Relaxed structures from a DFT study of Nb at the coincidence interface of Mo(110) with Ti-terminated TiN(111)

They can include metastable forms and reference structures, such as a clean host or a free molecule. Learned potentials proposed many of the starting structures, and made any amorphous part.

A periodic cell (Mo83N39NbTi52), relaxed in r2SCAN with the first 40 atoms held:
175
Lattice="7.2762 2.5725 0 -1.819 12.8626 0 1.4082 1.3979 23.1221" pbc="T T T"
N 3.259 3.461 18.85
N 6.189 3.461 18.849
N 0.016 13.747 18.849
N 1.681 6.017 18.855
N 4.643 6.024 18.851
N 7.595 6.029 18.851
N 3.031 8.578 18.867
N 5.992 8.583 18.862
N 7.358 11.148 18.868
N 1.496 11.155 18.86
N 4.421 11.15 18.865
N 2.935 13.741 18.851
N 5.852 13.734 18.855
Ti 1.846 2.611 20.042
Ti 4.768 2.605 20.049
Ti 3.209 5.189 20.025
Ti 6.176 5.189 20.032
Ti 1.546 7.737 20.031
Ti 4.521 7.745 20.024
Ti 7.502 7.755 20.022
Ti 2.92 10.304 20.05
Ti 5.861 10.306 20.041
Ti -0.001 10.304 20.053
Ti 1.472 12.885 20.053
Ti 4.369 12.88 20.054
Ti 5.852 15.462 20.052
Mo 3.229 3.897 22.427
Mo 5.931 3.897 22.409
Mo 2.426 6.517 22.389
Mo 5.132 6.501 22.402
Mo 7.82 6.482 22.423
Mo 1.534 9.121 22.399
Mo 4.26 9.118 22.399
Mo 6.982 9.105 22.392
Mo 0.562 11.66 22.371
Mo 3.323 11.675 22.378
Mo 6.073 11.687 22.39
Mo -0.437 14.193 22.389
Mo 2.311 14.204 22.375
Mo 5.072 14.217 22.37
Mo 0.953 1.244 1.494
Mo 0.055 3.823 1.523
Mo 2.775 3.821 1.516
Mo 5.5 3.818 1.503
Mo 1.893 6.395 1.507
Mo 4.613 6.395 1.522
Mo 0.979 8.974 1.472
Mo 3.713 8.973 1.478
Mo 6.444 8.97 1.491
Mo 0.05 11.543 1.465
Mo 2.783 11.547 1.463
Mo 5.519 11.55 1.465
Mo 1.864 14.107 1.482
Mo 4.594 14.111 1.472
Mo 1.879 2.534 3.721
Mo 4.604 2.536 3.715
Mo 0.967 5.111 3.72
Mo 3.7 5.107 3.724
Mo 6.428 5.109 3.729
Mo 0.056 7.687 3.704
Mo 2.783 7.684 3.716
Mo 5.511 7.686 3.716
Mo -0.851 10.257 3.695
Mo 1.879 10.257 3.697
Mo 4.605 10.258 3.699
Mo 0.962 12.829 3.703
Mo 3.694 12.829 3.696
Mo 5.509 15.401 3.711
Mo 0.048 3.818 5.945
Mo 1.883 6.407 5.933
Mo 0.966 8.977 5.93
Mo 3.698 8.978 5.933
Mo 6.421 8.976 5.936
Mo 0.059 11.547 5.938
Mo 2.784 11.549 5.933
Mo 5.509 11.55 5.926
Mo 1.884 14.115 5.948
Mo 4.61 14.116 5.944
Mo 0.969 1.25 5.957
Mo 2.788 3.821 5.957
Mo 5.514 3.821 5.96
Mo 4.603 6.398 5.952
Mo 0.035 7.708 8.144
Mo -0.836 10.261 8.147
Mo 1.886 10.263 8.137
Mo 4.6 10.265 8.137
Mo 1.888 2.519 8.195
Mo 4.616 2.536 8.192
Nb 0.947 5.111 8.186
Mo 3.703 5.104 8.194
Mo 6.415 5.1 8.198
Mo 2.773 7.695 8.16
Mo 5.475 7.689 8.174
Mo 0.979 12.839 8.171
Mo 3.711 12.836 8.16
Mo 5.524 15.405 8.182
Mo 1.019 1.268 10.413
Mo 2.769 3.811 10.416
Mo 5.531 3.822 10.417
Mo 1.807 6.371 10.405
Mo 4.537 6.362 10.395
Mo 7.274 6.367 10.419
Mo 6.36 8.938 10.394
Mo 0.921 8.97 10.392
Mo 3.638 8.958 10.397
Mo 0.127 11.582 10.364
Mo 2.817 11.576 10.357
Mo 5.501 11.56 10.378
Mo 1.956 14.141 10.405
Mo 4.691 14.15 10.384
Ti 1.811 2.595 12.734
Ti 4.706 2.592 12.731
Ti 0.348 5.177 12.741
Ti 3.276 5.175 12.735
Ti 6.187 5.173 12.73
Ti 4.676 7.747 12.746
Ti 1.423 12.873 12.738
Ti 4.36 12.867 12.748
Ti 5.787 15.45 12.732
Ti 1.71 7.743 12.757
Ti 0.043 10.293 12.757
Ti 3.022 10.296 12.761
Ti 6.006 10.306 12.761
N 3.258 1.734 13.934
N 1.778 4.326 13.923
N 4.698 4.32 13.927
N 7.616 4.314 13.931
N 0.229 6.901 13.918
N 3.183 6.904 13.915
N 6.124 6.903 13.918
N 1.576 9.462 13.93
N 4.54 9.467 13.923
N 0.01 12.019 13.935
N 2.946 12.022 13.933
N 5.894 12.027 13.933
N 4.36 14.593 13.934
Ti 3.225 3.461 15.131
Ti 6.151 3.456 15.129
Ti 1.704 6.043 15.136
Ti 4.641 6.042 15.134
Ti 7.573 6.038 15.132
Ti 0.139 8.605 15.141
Ti 3.09 8.61 15.14
Ti 6.038 8.615 15.137
Ti 1.516 11.168 15.134
Ti 4.464 11.172 15.138
Ti -0.019 13.741 15.129
Ti 2.912 13.739 15.128
Ti 5.848 13.738 15.131
N 1.793 2.597 16.387
N 4.721 2.596 16.39
N 3.2 5.169 16.384
N 6.137 5.169 16.384
N 1.631 7.74 16.393
N 4.582 7.74 16.388
N 7.531 7.741 16.385
N 0.067 10.311 16.4
N 3.009 10.312 16.399
N 5.957 10.312 16.397
N 1.478 12.883 16.396
N 4.408 12.883 16.399
N 5.827 15.457 16.393
Ti 1.749 4.311 17.648
Ti 3.123 6.874 17.643
Ti 6.075 6.879 17.644
Ti 1.563 9.437 17.65
Ti 4.503 9.437 17.647
Ti 7.449 9.44 17.645
Ti 4.694 4.313 17.652
Ti 7.632 4.314 17.655
Ti 0.048 12.02 17.654
Ti 2.974 12.016 17.653
Ti 5.904 12.012 17.651
Ti 1.47 14.602 17.656
Ti 4.398 14.598 17.655

A periodic cell (Mo83N39NbTi52), relaxed in r2SCAN with the first 40 atoms held:
175
Lattice="7.2762 2.5725 0 -1.819 12.8626 0 1.4082 1.3979 23.1221" pbc="T T T"
N 3.259 3.461 18.85
N 6.189 3.461 18.849
N 0.016 13.747 18.849
N 1.681 6.017 18.855
N 4.643 6.024 18.851
N 7.595 6.029 18.851
N 3.031 8.578 18.867
N 5.992 8.583 18.862
N 7.358 11.148 18.868
N 1.496 11.155 18.86
N 4.421 11.15 18.865
N 2.935 13.741 18.851
N 5.852 13.734 18.855
Ti 1.846 2.611 20.042
Ti 4.768 2.605 20.049
Ti 3.209 5.189 20.025
Ti 6.176 5.189 20.032
Ti 1.546 7.737 20.031
Ti 4.521 7.745 20.024
Ti 7.502 7.755 20.022
Ti 2.92 10.304 20.05
Ti 5.861 10.306 20.041
Ti -0.001 10.304 20.053
Ti 1.472 12.885 20.053
Ti 4.369 12.88 20.054
Ti 5.852 15.462 20.052
Mo 3.229 3.897 22.427
Mo 5.931 3.897 22.409
Mo 2.426 6.517 22.389
Mo 5.132 6.501 22.402
Mo 7.82 6.482 22.423
Mo 1.534 9.121 22.399
Mo 4.26 9.118 22.399
Mo 6.982 9.105 22.392
Mo 0.562 11.66 22.371
Mo 3.323 11.675 22.378
Mo 6.073 11.687 22.39
Mo -0.437 14.193 22.389
Mo 2.311 14.204 22.375
Mo 5.072 14.217 22.37
Mo 0.954 1.243 1.494
Mo 0.056 3.821 1.522
Mo 2.775 3.82 1.516
Mo 5.5 3.818 1.503
Mo 1.895 6.394 1.506
Mo 4.615 6.394 1.519
Mo 0.981 8.974 1.47
Mo 3.714 8.97 1.478
Mo 6.445 8.969 1.493
Mo 0.05 11.542 1.466
Mo 2.785 11.546 1.466
Mo 5.521 11.547 1.466
Mo 1.864 14.107 1.481
Mo 4.594 14.111 1.472
Mo 1.878 2.534 3.723
Mo 4.601 2.537 3.715
Mo 0.969 5.109 3.723
Mo 3.7 5.107 3.724
Mo 6.428 5.106 3.726
Mo 0.063 7.681 3.704
Mo 2.79 7.682 3.71
Mo 5.516 7.682 3.718
Mo -0.849 10.255 3.692
Mo 1.884 10.254 3.695
Mo 4.612 10.257 3.704
Mo 0.963 12.827 3.706
Mo 3.693 12.829 3.696
Mo 5.508 15.4 3.708
Mo 1.883 6.393 5.944
Mo 0.975 8.965 5.926
Mo 3.701 8.963 5.933
Mo 6.429 8.965 5.941
Mo 2.787 11.546 5.929
Mo 5.51 11.536 5.915
Mo 0.068 11.553 5.923
Mo 1.885 14.12 5.949
Mo 4.608 14.12 5.939
Mo 0.974 1.255 5.957
Mo 0.057 3.824 5.96
Mo 2.786 3.826 5.963
Mo 5.516 3.826 5.959
Mo 4.606 6.395 5.955
Mo 0.054 7.664 8.145
Mo 4.597 10.249 8.136
Nb -0.829 10.259 8.15
Mo 1.908 10.255 8.136
Mo 1.89 2.538 8.195
Mo 4.619 2.546 8.192
Mo 0.954 5.108 8.185
Mo 3.691 5.105 8.192
Mo 6.429 5.105 8.196
Mo 2.77 7.678 8.163
Mo 5.496 7.679 8.175
Mo 0.993 12.844 8.174
Mo 3.7 12.838 8.161
Mo 5.526 15.424 8.183
Mo 1.026 1.274 10.414
Mo 2.772 3.817 10.411
Mo 5.536 3.833 10.417
Mo 1.812 6.353 10.388
Mo 4.546 6.359 10.391
Mo 7.29 6.372 10.402
Mo 3.64 8.942 10.396
Mo 6.363 8.932 10.389
Mo 0.924 8.964 10.4
Mo 5.502 11.544 10.392
Mo 0.144 11.59 10.381
Mo 2.826 11.575 10.359
Mo 1.962 14.153 10.405
Mo 4.696 14.158 10.392
Ti 1.81 2.599 12.73
Ti 4.705 2.595 12.732
Ti 0.346 5.177 12.737
Ti 3.275 5.178 12.732
Ti 6.186 5.176 12.731
Ti 4.673 7.748 12.746
Ti 1.421 12.876 12.736
Ti 5.785 15.455 12.736
Ti 1.706 7.745 12.755
Ti 0.039 10.292 12.762
Ti 3.019 10.298 12.76
Ti 6.004 10.304 12.765
Ti 4.357 12.871 12.751
N 3.257 1.737 13.934
N 1.776 4.329 13.921
N 4.697 4.323 13.926
N 7.615 4.316 13.931
N 0.227 6.901 13.918
N 3.18 6.905 13.914
N 6.122 6.905 13.916
N 1.574 9.461 13.931
N 4.538 9.468 13.923
N 0.009 12.021 13.935
N 2.944 12.023 13.933
N 5.891 12.027 13.935
N 4.358 14.595 13.936
Ti 3.223 3.463 15.13
Ti 6.149 3.458 15.13
Ti 1.702 6.045 15.134
Ti 4.64 6.043 15.133
Ti 7.572 6.039 15.131
Ti 0.137 8.605 15.142
Ti 3.088 8.611 15.14
Ti 6.036 8.615 15.138
Ti 1.513 11.17 15.134
Ti 4.462 11.173 15.139
Ti -0.02 13.743 15.129
Ti 2.91 13.741 15.129
Ti 5.847 13.74 15.132
N 1.792 2.598 16.387
N 4.72 2.597 16.39
N 3.198 5.17 16.384
N 6.136 5.171 16.384
N 1.63 7.74 16.393
N 4.581 7.741 16.388
N 7.531 7.742 16.385
N 0.066 10.311 16.401
N 3.008 10.312 16.399
N 5.956 10.312 16.398
N 1.477 12.884 16.396
N 4.407 12.883 16.399
N 5.827 15.458 16.393
Ti 1.748 4.311 17.648
Ti 3.123 6.874 17.643
Ti 6.075 6.879 17.644
Ti 1.563 9.437 17.65
Ti 4.503 9.437 17.647
Ti 7.449 9.441 17.645
Ti 4.693 4.313 17.652
Ti 7.632 4.315 17.655
Ti 0.048 12.021 17.654
Ti 2.974 12.016 17.653
Ti 5.904 12.012 17.652
Ti 1.47 14.602 17.656
Ti 4.398 14.598 17.655

A periodic cell (Mo83N39NbTi52), relaxed in r2SCAN with the first 40 atoms held:
175
Lattice="7.2762 2.5725 0 -1.819 12.8626 0 1.4082 1.3979 23.1221" pbc="T T T"
N 3.259 3.461 18.85
N 6.189 3.461 18.849
N 0.016 13.747 18.849
N 1.681 6.017 18.855
N 4.643 6.024 18.851
N 7.595 6.029 18.851
N 3.031 8.578 18.867
N 5.992 8.583 18.862
N 7.358 11.148 18.868
N 1.496 11.155 18.86
N 4.421 11.15 18.865
N 2.935 13.741 18.851
N 5.852 13.734 18.855
Ti 1.846 2.611 20.042
Ti 4.768 2.605 20.049
Ti 3.209 5.189 20.025
Ti 6.176 5.189 20.032
Ti 1.546 7.737 20.031
Ti 4.521 7.745 20.024
Ti 7.502 7.755 20.022
Ti 2.92 10.304 20.05
Ti 5.861 10.306 20.041
Ti -0.001 10.304 20.053
Ti 1.472 12.885 20.053
Ti 4.369 12.88 20.054
Ti 5.852 15.462 20.052
Mo 3.229 3.897 22.427
Mo 5.931 3.897 22.409
Mo 2.426 6.517 22.389
Mo 5.132 6.501 22.402
Mo 7.82 6.482 22.423
Mo 1.534 9.121 22.399
Mo 4.26 9.118 22.399
Mo 6.982 9.105 22.392
Mo 0.562 11.66 22.371
Mo 3.323 11.675 22.378
Mo 6.073 11.687 22.39
Mo -0.437 14.193 22.389
Mo 2.311 14.204 22.375
Mo 5.072 14.217 22.37
Mo 0.953 1.243 1.493
Mo 0.056 3.822 1.523
Mo 2.775 3.82 1.515
Mo 5.5 3.819 1.505
Mo 1.893 6.395 1.509
Mo 4.614 6.396 1.52
Mo 0.979 8.976 1.469
Mo 3.713 8.973 1.479
Mo 6.444 8.969 1.492
Mo 0.049 11.544 1.465
Mo 2.784 11.548 1.463
Mo 5.52 11.548 1.467
Mo 1.864 14.107 1.482
Mo 4.594 14.112 1.472
Mo 1.88 2.535 3.72
Mo 4.602 2.537 3.717
Mo 0.97 5.109 3.721
Mo 3.7 5.11 3.728
Mo 6.429 5.106 3.724
Mo 0.057 7.684 3.71
Mo 2.783 7.687 3.71
Mo 5.513 7.685 3.715
Mo -0.851 10.257 3.695
Mo 1.876 10.258 3.695
Mo 4.606 10.259 3.699
Mo 0.962 12.829 3.702
Mo 3.694 12.829 3.697
Mo 5.509 15.401 3.711
Mo 1.877 6.398 5.945
Mo 4.597 6.39 5.94
Mo 0.967 8.98 5.928
Mo 3.692 8.977 5.93
Mo 6.432 8.98 5.927
Mo 0.058 11.548 5.939
Mo 2.781 11.551 5.928
Mo 5.513 11.551 5.929
Mo 4.61 14.118 5.944
Mo 0.973 1.252 5.955
Mo 0.06 3.821 5.953
Mo 2.784 3.822 5.96
Mo 5.514 3.823 5.962
Mo 1.883 14.115 5.952
Mo 0.05 7.695 8.145
Mo -0.834 10.265 8.147
Mo 1.883 10.266 8.139
Mo 4.594 10.28 8.135
Mo 1.883 2.532 8.197
Mo 4.612 2.539 8.191
Mo 0.968 5.106 8.187
Mo 3.679 5.099 8.195
Mo 6.429 5.09 8.196
Mo 2.746 7.691 8.159
Nb 5.49 7.685 8.175
Mo 0.982 12.838 8.171
Mo 3.714 12.835 8.16
Mo 5.525 15.409 8.182
Mo 1.022 1.267 10.415
Mo 2.766 3.807 10.414
Mo 5.531 3.827 10.416
Mo 1.805 6.358 10.388
Mo 4.528 6.357 10.408
Mo 7.287 6.369 10.408
Mo 6.362 8.949 10.407
Mo 0.923 8.973 10.395
Mo 3.639 8.952 10.401
Mo 0.127 11.584 10.364
Mo 2.818 11.578 10.361
Mo 5.501 11.561 10.376
Mo 1.956 14.143 10.402
Mo 4.691 14.153 10.384
Ti 1.81 2.597 12.731
Ti 4.706 2.593 12.731
Ti 0.348 5.175 12.741
Ti 3.276 5.176 12.732
Ti 6.187 5.172 12.734
Ti 1.424 12.873 12.738
Ti 4.359 12.869 12.747
Ti 5.786 15.45 12.733
Ti 1.709 7.742 12.756
Ti 4.676 7.748 12.751
Ti 0.043 10.292 12.757
Ti 3.021 10.296 12.761
Ti 6.007 10.306 12.763
N 3.258 1.735 13.933
N 1.777 4.326 13.922
N 4.698 4.32 13.926
N 7.617 4.313 13.931
N 0.229 6.901 13.917
N 3.183 6.904 13.916
N 6.124 6.902 13.919
N 1.576 9.461 13.93
N 4.541 9.468 13.924
N 0.01 12.019 13.934
N 2.947 12.021 13.934
N 5.894 12.027 13.933
N 4.359 14.593 13.935
Ti 3.225 3.462 15.13
Ti 6.149 3.456 15.13
Ti 1.704 6.044 15.136
Ti 4.641 6.041 15.134
Ti 7.573 6.038 15.132
Ti 0.139 8.604 15.142
Ti 3.09 8.611 15.14
Ti 6.038 8.614 15.139
Ti 1.515 11.168 15.134
Ti 4.463 11.172 15.139
Ti -0.019 13.742 15.128
Ti 2.912 13.739 15.128
Ti 5.849 13.739 15.131
N 1.793 2.597 16.387
N 4.721 2.596 16.39
N 3.199 5.169 16.384
N 6.137 5.169 16.385
N 1.631 7.74 16.393
N 4.582 7.74 16.389
N 7.532 7.741 16.385
N 0.067 10.311 16.4
N 3.009 10.312 16.399
N 5.957 10.312 16.397
N 1.478 12.883 16.396
N 4.408 12.883 16.399
N 5.828 15.457 16.393
Ti 1.748 4.31 17.648
Ti 3.123 6.873 17.643
Ti 6.075 6.879 17.645
Ti 1.563 9.437 17.649
Ti 4.503 9.437 17.648
Ti 7.449 9.44 17.645
Ti 4.693 4.313 17.652
Ti 7.632 4.314 17.655
Ti 0.048 12.02 17.654
Ti 2.974 12.016 17.653
Ti 5.904 12.012 17.652
Ti 1.47 14.602 17.656
Ti 4.398 14.598 17.655

A periodic cell (Mo83N39NbTi52), relaxed in r2SCAN with the first 40 atoms held:
175
Lattice="7.2762 2.5725 0 -1.819 12.8626 0 1.4082 1.3979 23.1221" pbc="T T T"
N 3.259 3.461 18.85
N 6.189 3.461 18.849
N 0.016 13.747 18.849
N 1.681 6.017 18.855
N 4.643 6.024 18.851
N 7.595 6.029 18.851
N 3.031 8.578 18.867
N 5.992 8.583 18.862
N 7.358 11.148 18.868
N 1.496 11.155 18.86
N 4.421 11.15 18.865
N 2.935 13.741 18.851
N 5.852 13.734 18.855
Ti 1.846 2.611 20.042
Ti 4.768 2.605 20.049
Ti 3.209 5.189 20.025
Ti 6.176 5.189 20.032
Ti 1.546 7.737 20.031
Ti 4.521 7.745 20.024
Ti 7.502 7.755 20.022
Ti 2.92 10.304 20.05
Ti 5.861 10.306 20.041
Ti -0.001 10.304 20.053
Ti 1.472 12.885 20.053
Ti 4.369 12.88 20.054
Ti 5.852 15.462 20.052
Mo 3.229 3.897 22.427
Mo 5.931 3.897 22.409
Mo 2.426 6.517 22.389
Mo 5.132 6.501 22.402
Mo 7.82 6.482 22.423
Mo 1.534 9.121 22.399
Mo 4.26 9.118 22.399
Mo 6.982 9.105 22.392
Mo 0.562 11.66 22.371
Mo 3.323 11.675 22.378
Mo 6.073 11.687 22.39
Mo -0.437 14.193 22.389
Mo 2.311 14.204 22.375
Mo 5.072 14.217 22.37
Mo 0.954 1.243 1.493
Mo 0.055 3.822 1.522
Mo 2.775 3.821 1.517
Mo 5.5 3.818 1.503
Mo 1.894 6.395 1.507
Mo 4.614 6.395 1.519
Mo 0.979 8.975 1.47
Mo 3.713 8.972 1.479
Mo 6.444 8.969 1.494
Mo 0.05 11.544 1.465
Mo 2.784 11.547 1.465
Mo 5.52 11.549 1.464
Mo 1.864 14.107 1.482
Mo 4.593 14.112 1.471
Mo 1.878 2.536 3.723
Mo 4.602 2.537 3.717
Mo 0.969 5.112 3.725
Mo 3.7 5.107 3.724
Mo 6.43 5.106 3.724
Mo 0.057 7.686 3.704
Mo 2.785 7.685 3.709
Mo 5.516 7.683 3.716
Mo -0.854 10.258 3.693
Mo 1.878 10.258 3.695
Mo 4.607 10.256 3.704
Mo 0.962 12.829 3.703
Mo 3.693 12.829 3.697
Mo 5.509 15.401 3.709
Mo 1.871 6.39 5.934
Mo 4.609 6.393 5.948
Mo 0.961 8.979 5.926
Mo 3.704 8.98 5.922
Mo 6.427 8.97 5.939
Mo 0.056 11.55 5.933
Mo 2.785 11.551 5.93
Mo 5.513 11.553 5.927
Mo 4.61 14.119 5.945
Mo 0.971 1.252 5.958
Mo 0.055 3.821 5.957
Mo 2.783 3.823 5.962
Mo 5.517 3.824 5.959
Mo 1.883 14.117 5.951
Mo 0.023 7.691 8.144
Mo -0.837 10.267 8.149
Mo 1.877 10.281 8.136
Mo 4.609 10.267 8.135
Mo 1.879 2.535 8.195
Mo 4.614 2.542 8.191
Mo 0.944 5.101 8.188
Mo 3.694 5.089 8.192
Mo 6.424 5.101 8.197
Nb 2.763 7.686 8.162
Mo 5.512 7.681 8.176
Mo 0.984 12.836 8.171
Mo 3.715 12.84 8.16
Mo 5.528 15.408 8.182
Mo 1.021 1.268 10.411
Mo 2.767 3.812 10.413
Mo 5.534 3.826 10.417
Mo 1.795 6.352 10.401
Mo 4.542 6.357 10.397
Mo 7.285 6.365 10.405
Mo 6.357 8.935 10.39
Mo 0.922 8.968 10.399
Mo 3.643 8.961 10.412
Mo 0.127 11.586 10.368
Mo 2.818 11.578 10.359
Mo 5.502 11.563 10.377
Mo 1.956 14.145 10.402
Mo 4.691 14.155 10.384
Ti 1.81 2.597 12.73
Ti 4.705 2.593 12.731
Ti 0.347 5.175 12.737
Ti 3.276 5.175 12.735
Ti 6.186 5.173 12.73
Ti 1.423 12.874 12.738
Ti 4.359 12.868 12.747
Ti 5.787 15.45 12.733
Ti 1.709 7.745 12.761
Ti 4.675 7.746 12.751
Ti 0.043 10.292 12.757
Ti 3.022 10.297 12.763
Ti 6.006 10.305 12.761
N 3.258 1.735 13.934
N 1.777 4.327 13.921
N 4.698 4.32 13.926
N 7.616 4.314 13.93
N 0.228 6.901 13.918
N 3.182 6.903 13.917
N 6.123 6.903 13.918
N 1.576 9.461 13.932
N 4.541 9.467 13.924
N 0.01 12.019 13.934
N 2.946 12.022 13.934
N 5.893 12.027 13.933
N 4.359 14.593 13.934
Ti 3.224 3.461 15.131
Ti 6.15 3.456 15.129
Ti 1.703 6.043 15.136
Ti 4.641 6.041 15.134
Ti 7.573 6.038 15.131
Ti 0.139 8.605 15.142
Ti 3.09 8.61 15.142
Ti 6.038 8.616 15.138
Ti 1.514 11.169 15.135
Ti 4.464 11.172 15.139
Ti -0.019 13.742 15.128
Ti 2.912 13.739 15.128
Ti 5.848 13.739 15.13
N 1.793 2.597 16.387
N 4.721 2.596 16.39
N 3.199 5.169 16.384
N 6.137 5.17 16.384
N 1.631 7.74 16.393
N 4.583 7.74 16.389
N 7.531 7.741 16.385
N 0.067 10.311 16.4
N 3.009 10.312 16.4
N 5.956 10.312 16.398
N 1.478 12.884 16.396
N 4.408 12.883 16.399
N 5.827 15.457 16.393
Ti 1.748 4.311 17.648
Ti 3.123 6.873 17.643
Ti 6.075 6.879 17.644
Ti 1.563 9.437 17.65
Ti 4.503 9.437 17.648
Ti 7.449 9.44 17.645
Ti 4.694 4.313 17.652
Ti 7.632 4.314 17.655
Ti 0.048 12.02 17.654
Ti 2.974 12.016 17.653
Ti 5.904 12.012 17.651
Ti 1.47 14.602 17.656
Ti 4.398 14.598 17.655

A periodic cell (Mo83N39NbTi52), relaxed in r2SCAN with the first 40 atoms held:
175
Lattice="7.2762 2.5725 0 -1.819 12.8626 0 1.4082 1.3979 23.1221" pbc="T T T"
N 3.259 3.461 18.85
N 6.189 3.461 18.849
N 0.016 13.747 18.849
N 1.681 6.017 18.855
N 4.643 6.024 18.851
N 7.595 6.029 18.851
N 3.031 8.578 18.867
N 5.992 8.583 18.862
N 7.358 11.148 18.868
N 1.496 11.155 18.86
N 4.421 11.15 18.865
N 2.935 13.741 18.851
N 5.852 13.734 18.855
Ti 1.846 2.611 20.042
Ti 4.768 2.605 20.049
Ti 3.209 5.189 20.025
Ti 6.176 5.189 20.032
Ti 1.546 7.737 20.031
Ti 4.521 7.745 20.024
Ti 7.502 7.755 20.022
Ti 2.92 10.304 20.05
Ti 5.861 10.306 20.041
Ti -0.001 10.304 20.053
Ti 1.472 12.885 20.053
Ti 4.369 12.88 20.054
Ti 5.852 15.462 20.052
Mo 3.229 3.897 22.427
Mo 5.931 3.897 22.409
Mo 2.426 6.517 22.389
Mo 5.132 6.501 22.402
Mo 7.82 6.482 22.423
Mo 1.534 9.121 22.399
Mo 4.26 9.118 22.399
Mo 6.982 9.105 22.392
Mo 0.562 11.66 22.371
Mo 3.323 11.675 22.378
Mo 6.073 11.687 22.39
Mo -0.437 14.193 22.389
Mo 2.311 14.204 22.375
Mo 5.072 14.217 22.37
Mo 0.953 1.244 1.493
Mo 0.057 3.822 1.522
Mo 2.775 3.82 1.515
Mo 5.5 3.818 1.504
Mo 1.894 6.395 1.508
Mo 4.615 6.394 1.519
Mo 0.98 8.974 1.471
Mo 3.714 8.971 1.479
Mo 6.445 8.968 1.49
Mo 0.05 11.543 1.466
Mo 2.784 11.546 1.464
Mo 5.52 11.548 1.468
Mo 1.865 14.106 1.483
Mo 4.594 14.111 1.47
Mo 1.878 2.534 3.723
Mo 4.602 2.536 3.717
Mo 0.969 5.109 3.723
Mo 3.7 5.108 3.726
Mo 6.428 5.106 3.724
Mo 0.062 7.685 3.709
Mo 2.788 7.682 3.71
Mo 5.517 7.682 3.715
Mo -0.851 10.257 3.694
Mo 1.881 10.255 3.694
Mo 4.612 10.254 3.699
Mo 0.961 12.829 3.701
Mo 3.694 12.827 3.701
Mo 5.507 15.401 3.708
Mo 1.878 6.393 5.947
Mo 0.963 8.962 5.918
Mo 3.705 8.964 5.931
Mo 6.429 8.963 5.939
Mo 0.056 11.549 5.932
Mo 5.515 11.546 5.927
Mo 2.793 11.555 5.917
Mo 4.612 14.121 5.941
Mo 0.971 1.255 5.954
Mo 0.057 3.823 5.96
Mo 2.786 3.825 5.963
Mo 5.516 3.826 5.963
Mo 4.608 6.394 5.95
Mo 1.885 14.118 5.95
Mo 0.037 7.676 8.146
Mo -0.852 10.263 8.148
Nb 1.889 10.257 8.139
Mo 4.622 10.254 8.135
Mo 1.887 2.536 8.195
Mo 4.621 2.542 8.191
Mo 0.951 5.104 8.185
Mo 3.688 5.107 8.192
Mo 6.426 5.106 8.195
Mo 2.776 7.663 8.16
Mo 5.498 7.676 8.177
Mo 3.722 12.843 8.163
Mo 0.978 12.854 8.171
Mo 5.53 15.413 8.183
Mo 1.022 1.274 10.415
Mo 2.771 3.814 10.411
Mo 5.535 3.832 10.414
Mo 1.81 6.354 10.387
Mo 4.545 6.357 10.394
Mo 7.29 6.37 10.402
Mo 3.641 8.948 10.402
Mo 6.361 8.929 10.389
Mo 0.918 8.956 10.407
Mo 0.129 11.588 10.371
Mo 2.831 11.582 10.374
Mo 5.506 11.556 10.376
Mo 1.96 14.148 10.404
Mo 4.696 14.16 10.387
Ti 1.81 2.599 12.731
Ti 4.706 2.595 12.731
Ti 0.346 5.177 12.736
Ti 3.274 5.177 12.732
Ti 6.186 5.175 12.731
Ti 4.674 7.749 12.745
Ti 1.422 12.877 12.741
Ti 4.357 12.87 12.746
Ti 5.786 15.452 12.733
Ti 1.707 7.742 12.76
Ti 0.042 10.295 12.761
Ti 3.019 10.295 12.767
Ti 6.004 10.306 12.76
N 3.257 1.737 13.934
N 1.776 4.328 13.921
N 4.698 4.322 13.925
N 7.615 4.315 13.931
N 0.227 6.901 13.916
N 3.182 6.904 13.915
N 6.122 6.905 13.916
N 1.573 9.461 13.932
N 4.539 9.468 13.924
N 0.009 12.02 13.936
N 2.945 12.023 13.934
N 5.891 12.028 13.932
N 4.359 14.595 13.935
Ti 3.224 3.462 15.13
Ti 6.149 3.458 15.129
Ti 1.702 6.044 15.135
Ti 4.639 6.043 15.132
Ti 7.572 6.04 15.131
Ti 0.137 8.605 15.142
Ti 3.089 8.611 15.141
Ti 6.036 8.616 15.137
Ti 1.514 11.169 15.136
Ti 4.462 11.174 15.139
Ti -0.02 13.743 15.129
Ti 2.911 13.74 15.129
Ti 5.847 13.74 15.131
N 1.792 2.598 16.387
N 4.72 2.597 16.39
N 3.199 5.17 16.384
N 6.137 5.17 16.384
N 1.63 7.74 16.393
N 4.582 7.741 16.388
N 7.531 7.741 16.385
N 0.066 10.311 16.401
N 3.009 10.312 16.4
N 5.956 10.312 16.397
N 1.477 12.884 16.397
N 4.407 12.883 16.399
N 5.827 15.458 16.393
Ti 1.748 4.311 17.648
Ti 3.123 6.874 17.643
Ti 6.075 6.879 17.644
Ti 1.563 9.437 17.65
Ti 4.503 9.437 17.647
Ti 7.449 9.44 17.645
Ti 4.693 4.314 17.652
Ti 7.632 4.314 17.655
Ti 0.048 12.021 17.654
Ti 2.974 12.016 17.653
Ti 5.904 12.012 17.652
Ti 1.47 14.603 17.656
Ti 4.398 14.598 17.655
